Relaxed structures from a DFT study of an O vacancy near the interface of amorphous Al2O3 on amorphous In3GaZn2O8

They can include metastable forms and reference structures, such as a clean host or a free molecule. Learned potentials proposed many of the starting structures, and made any amorphous part.

A reaction's end (Al52Ga10H2In30O157Zn20, charge +2), relaxed in HSE06:
271
Lattice="11 0 0 0 11 0 0 0 26.1985" pbc="T T T"
O 7.465 9.615 0.049
O 0.515 10.159 0.147
In 8.338 3.6 0.355
In 9.435 9.738 0.536
In 2.685 3.725 0.621
O 5.612 7.218 0.657
Zn 6.745 0.205 0.832
Zn 3.545 0.341 0.755
O 5.997 3.149 1.085
Ga 5.802 5.329 1.059
In 3.514 7.462 1.069
O 1.292 7.686 1.115
O 9.271 5.28 1.327
O 3.92 5.234 1.39
In 0.243 5.876 1.373
H 8.459 7.409 1.411
Zn 0.1 2.407 1.566
O 9.219 2.36 1.733
O 3.264 9.677 1.72
O 3.309 2.012 1.924
H 8.127 7.893 1.88
Zn 1.344 9.63 1.961
O 1.105 3.976 2.224
O 8.94 10.442 2.421
O 5.813 0.069 2.507
O 0.858 0.767 2.553
In 5.422 2.109 2.734
O 6.493 5.552 2.817
Zn 8.482 5.453 3.094
O 3.897 7.309 3.115
Ga 10.342 0.02 3.432
Zn 4.232 5.129 3.396
Ga 2.351 1.52 3.48
O 0.483 6.513 3.521
Zn 8.92 2.557 3.601
O 0.228 9.355 3.645
In 4.233 9.431 3.589
O 7.186 1.877 3.999
O 4.802 3.441 4.112
O 8.591 7.129 4.187
Ga 10.278 7.755 4.206
O 3.386 0.258 4.347
O 9.591 4.255 4.307
In 0.738 4.427 4.269
Zn 2.347 7.049 4.27
O 6.094 8.894 4.258
In 7.181 10.668 4.271
In 6.463 6.866 4.59
O 10.022 1.275 4.676
O 2.747 5.221 4.712
O 1.715 2.571 4.851
O 2.852 8.651 5.248
Zn 1.169 9.519 5.461
In 6.208 2.908 5.602
O 7.052 5.004 5.719
O 8.695 10.068 5.694
O 6.209 0.47 6.021
O 10.751 8.074 5.963
Zn 4.22 0.567 6.08
O 5.12 6.857 6.213
In 2.822 4.045 6.418
In 9.219 4.415 6.373
O 0.622 4.874 6.364
Zn 0.996 1.666 6.454
In 9.158 0.944 6.578
O 4.354 2.486 6.573
O 7.904 2.746 6.823
O 0.787 10.732 6.886
In 8.925 8.407 7.044
Zn 0.419 6.588 7.118
In 3.894 8.217 7.105
O 10.389 2.549 7.21
Zn 5.865 5.419 7.264
O 9.378 6.217 7.532
O 4.232 10.258 7.598
O 2.008 2.659 7.828
O 1.774 7.835 7.862
O 7.107 8.644 7.943
In 6.4 10.71 7.989
O 4.073 4.736 8.066
Ga 0.878 9.512 8.261
O 8.364 0.464 8.454
In 3.951 2.485 8.673
O 10.155 8.994 8.763
O 5.888 1.647 8.93
In 7.654 2.746 8.928
O 6.748 4.792 8.91
In 0.28 3.003 9.105
Zn 8.563 5.567 9.234
O 4.357 7.978 9.195
O 9.345 3.801 9.711
Zn 2.204 7.523 9.821
O 1.792 9.63 9.848
In 3.943 10.041 9.849
In 6.496 8.103 9.87
O 3.328 1.006 10.003
O 10.896 1.131 9.979
In 4.708 5.23 10.021
O 6.068 10.132 10.135
In 9.168 0.13 10.337
O 1.705 3.791 10.384
O 8.444 7.166 10.371
Ga 10.087 8.032 10.382
Zn 1.541 0.454 10.622
O 0.461 6.898 10.63
O 4.518 3.269 10.664
Zn 5.791 1.598 10.921
O 7.876 1.701 10.931
O 3.129 6.333 11.044
O 5.931 6.487 11.124
O 9.78 9.511 11.523
Ga 2.897 2.859 11.553
In 1.331 5.342 11.856
In 9.052 3.021 11.99
O 3.697 9.515 12.003
O 1.999 1.395 12.246
Zn 7.766 6.462 12.165
In 4.428 7.457 12.301
O 10.752 3.989 12.434
O 7.839 4.606 12.634
O 5.284 1.202 12.705
O 6.182 8.517 12.722
O 2.849 4.165 12.836
Zn 5.465 10.31 12.836
O 9.971 1.373 13.24
Ga 9.881 8.987 13.324
O 8.652 7.61 13.498
Ga 0.788 1.46 13.583
In 2.424 9.441 13.643
O 0.583 8.394 13.724
O 0.821 5.688 13.99
O 3.358 7.522 14.007
Ga 5.873 2.043 14.199
Al 10.899 4.236 14.158
O 5.633 3.88 14.284
Al 7.458 4.246 14.317
O 7.695 2.432 14.383
Zn 3.802 4.477 14.383
O 1.327 10.975 14.528
In 7.081 8.501 14.606
O 0.872 2.89 14.731
O 6.333 10.457 14.678
O 9.4 9.964 14.831
Al 0.706 7.103 14.941
O 9.383 4.511 15.022
In 9.115 1.103 15.199
O 7.235 5.725 15.378
O 3.03 9.393 15.704
O 10.164 7.273 15.849
O 5.241 1.585 15.925
O 4.016 5.781 15.912
Al 3.6 7.642 15.852
Al 8.935 5.983 15.956
O 5.586 7.693 15.958
O 1.88 6.886 16.204
Al 1.793 10.544 16.234
Al 6.13 0.075 16.291
O 2.979 3.539 16.264
Al 9.734 8.979 16.303
Al 5.727 5.874 16.419
Al 1.185 2.658 16.495
O 8.047 8.494 16.619
O 10.344 2.089 16.685
Al 2.347 5.206 16.687
O 7.807 0.439 16.776
O 2.023 1.158 16.855
Al 4.524 2.893 16.936
O 0.266 9.735 16.914
O 0.612 4.332 17.041
O 5.713 4.204 17.24
Al 9.752 3.607 17.418
O 5.482 9.867 17.398
O 8.87 5.189 17.534
Al 6.512 8.293 17.493
O 8.02 2.92 17.844
O 3.82 7.779 17.844
O 6.599 6.43 17.981
Al 7.249 4.494 18.122
O 2.569 10.287 18.203
Al 7.9 1.259 18.334
Al 4.06 9.43 18.325
O 4.184 2.054 18.431
O 2.515 5.327 18.433
Al 0.813 9.635 18.641
Al 2.528 1.159 18.673
O 1.399 2.591 18.778
Al 2.682 6.986 18.923
Al 1.084 4.396 19.071
O 1.304 8.023 19.148
O 6.455 0.641 19.163
O 10.175 3.526 19.219
O 6.802 8.576 19.246
O 10.137 9.119 19.268
O 9.31 0.918 19.356
O 0.758 0.223 19.534
Al 10.868 1.88 19.521
O 0.023 5.768 19.506
Al 7.205 6.852 19.694
Al 5.054 1.586 19.935
O 7.487 4.785 19.885
Al 10.653 7.47 19.916
Al 9.413 5.077 20.017
O 8.911 6.85 20.057
O 4.51 9.411 20.122
Al 9.47 10.39 20.246
Al 6.363 10.04 20.267
O 3.333 0.921 20.38
O 3.439 6.814 20.503
O 1.87 4.322 20.849
O 5.912 2.88 20.94
O 5.935 6.443 20.891
O 7.959 10.251 21.054
O 0.453 1.923 21.258
Al 6.123 4.691 21.311
Al 4.81 7.814 21.253
Al 0.951 0.212 21.386
O 5.553 0.415 21.384
Al 3.785 10.53 21.452
Al 2.955 5.52 21.586
O 0.162 7.476 21.619
O 2.076 9.868 21.563
O 9.748 4.712 21.735
O 10.405 10.463 21.727
O 6.138 8.836 21.942
Al 1.407 3.121 22.036
Al 6.464 1.737 22.244
O 4.37 4.607 22.181
Al 1.712 8.162 22.367
Al 0.136 5.805 22.547
O 3.619 8.257 22.567
Al 7.562 9.538 22.605
O 8.16 2.182 22.754
O 7.155 4.804 22.85
O 1.919 6.319 22.757
O 2.789 2.434 22.957
Al 8.736 3.935 22.959
O 0.668 4.061 23.27
O 3.955 10.915 23.273
O 9.004 8.924 23.414
Al 10.499 9.998 23.398
O 0.969 0.444 23.473
Al 4.163 3.428 23.488
O 7.022 10.998 23.603
O 5.594 2.377 23.669
Al 2.646 0.898 23.825
O 0.767 8.81 23.853
O 10.142 6.079 23.956
Al 6.581 5.764 24.25
O 5.007 6.386 24.152
Al 4.102 7.832 24.188
Al 8.321 1.179 24.25
Al 5.364 10.732 24.326
Al 9.284 7.46 24.423
O 9.316 3.638 24.629
O 9.768 0.195 24.68
O 7.568 7.165 24.772
O 5.306 9.046 24.788
Al 0.069 3.942 24.886
Al 0.578 0.694 25.299
O 4.07 3.407 25.267
O 2.795 8.002 25.345
O 2.38 0.83 25.519
Al 5.69 2.522 25.577
Al 1.014 8.405 25.604
O 7.466 1.788 25.655
O 6.713 4.726 25.673
O 5.16 0.719 25.803
O 0.322 2.369 25.797
O 10.169 8.009 25.848
Al 6.526 8.217 25.77
O 1.122 4.904 25.932
